Relaxed structures: AlAs/AlAs0.5Sb0.5 on AlAs0.75Sb0.25(001)

Each layer is strained to the substrate's lattice, and an alloy is one quasirandom cell.

Bulk AlAs0.5Sb0.5, strained in its (001) plane (AlAs0.5Sb0.5), relaxed in r2SCAN+rVV10:
{"group": "C2", "cell": {"a": 11.58, "b": 11.58, "c": 12.047, "beta": 90.0}, "sites": [["Al", "2a", 0, 0.2484, 0], ["Al", "2a", 0, 0.7647, 0], ["Al", "2b", 0, 0.2365, 0.5], ["Al", "2b", 0, 0.7495, 0.5], ["Al", "4c", 0.0056, 0.0067, 0.7596], ["Al", "4c", 0.008, 0.4919, 0.7602], ["Al", "4c", 0.2359, 0.2499, 0.7504], ["Al", "4c", 0.2419, 0.0075, 0.5103], ["Al", "4c", 0.2434, 0.9939, 0.0084], ["Al", "4c", 0.2494, 0.2506, 0.2309], ["As", "4c", 0.1191, 0.1253, 0.6305], ["As", "4c", 0.1211, 0.1248, 0.1201], ["As", "4c", 0.1251, 0.8802, 0.8796], ["As", "4c", 0.1258, 0.3697, 0.881], ["Sb", "4c", 0.1251, 0.3711, 0.3707], ["Sb", "4c", 0.1257, 0.879, 0.3704], ["Sb", "4c", 0.1283, 0.6253, 0.1208], ["Sb", "4c", 0.1303, 0.6247, 0.6299]]}

A superlattice of the two layers (48 Al, 38 As and 10 Sb atoms), relaxed in r2SCAN:
96
Lattice="8.1883 0 0 0 8.1883 0 0 0 34.691" pbc="T T T"
Al 8.167 0.008 0.642
Al 8.187 4.088 0.614
Al 4.114 0.083 0.71
Al 4.093 4.003 0.68
As 2.029 4.077 2.046
As 6.158 4.079 2.05
As 2.029 0.014 2.051
As 6.159 0.016 2.088
Al 2.046 6.14 3.435
Al 6.141 6.134 3.447
Al 2.025 2.046 3.464
Al 6.161 2.055 3.477
As 4.091 2.05 4.843
As 0.002 6.138 4.842
As 4.091 6.138 4.838
As 0.002 2.05 4.881
Al 4.092 4.095 6.242
Al 4.093 8.187 6.239
Al 0.002 4.102 6.255
Al 0 8.18 6.252
As 2.05 4.097 7.642
As 6.138 4.097 7.643
As 2.05 8.186 7.642
As 6.138 8.185 7.642
Al 2.048 2.049 9.035
Al 6.141 2.047 9.038
Al 2.049 6.139 9.038
Al 6.139 6.141 9.042
As 4.091 2.05 10.434
As 0.003 2.05 10.434
As 0.003 6.138 10.434
As 4.091 6.138 10.433
Al 0.009 0 11.825
Al 0 4.094 11.838
Al 4.094 4.096 11.834
Al 4.086 8.185 11.821
As 2.05 4.097 13.238
As 6.138 4.097 13.233
As 2.051 8.185 13.234
As 6.139 8.186 13.194
Al 2.057 2.047 14.629
Al 6.13 2.026 14.598
Al 2.048 6.141 14.643
Al 6.142 6.163 14.612
As 4.11 2.031 16.028
As 8.172 2.028 15.986
As 4.111 6.16 16.03
As 8.174 6.158 16.025
Al 8.181 0.021 17.432
Al 4.187 4.096 17.396
Al 8.106 4.072 17.363
Al 4.099 0.001 17.464
As 2.03 0.024 18.853
As 6.155 0.014 18.852
Sb 2.037 4.083 18.908
As 6.162 4.074 18.863
Al 6.217 6.146 20.229
Al 6.151 2.034 20.297
Al 2.044 1.927 20.416
Al 1.949 6.274 20.351
As 4.136 1.991 21.76
As 8.153 2.009 21.764
Sb 4.122 6.171 21.826
As 8.137 6.186 21.771
Al 8.176 4.094 23.114
Al 8.088 0.01 23.233
Al 4.096 3.948 23.237
Al 4.215 0.122 23.359
Sb 2.018 0.039 24.817
As 6.193 0.056 24.802
Sb 2.002 4.043 24.808
Sb 6.177 4.063 24.816
Al 6.148 6.274 26.257
Al 6.251 1.937 26.383
Al 2.055 6.134 26.384
Al 1.916 2.041 26.511
Sb 4.126 2.011 27.953
As 8.133 1.995 27.963
Sb 4.146 6.188 27.96
Sb 8.149 6.171 27.952
Al 8.065 3.973 29.407
Al 8.18 0.101 29.535
Al 4.242 4.094 29.531
Al 4.094 0.012 29.655
Sb 2.017 4.066 30.939
As 6.18 0.036 31.003
As 2.002 0.051 30.997
As 6.198 4.053 31.008
Al 6.263 6.145 32.351
Al 1.912 6.238 32.415
Al 2.043 1.973 32.538
Al 6.154 2.037 32.472
As 4.114 2.028 33.904
As 8.174 2.033 33.915
Sb 4.105 6.151 33.856
As 8.164 6.158 33.915
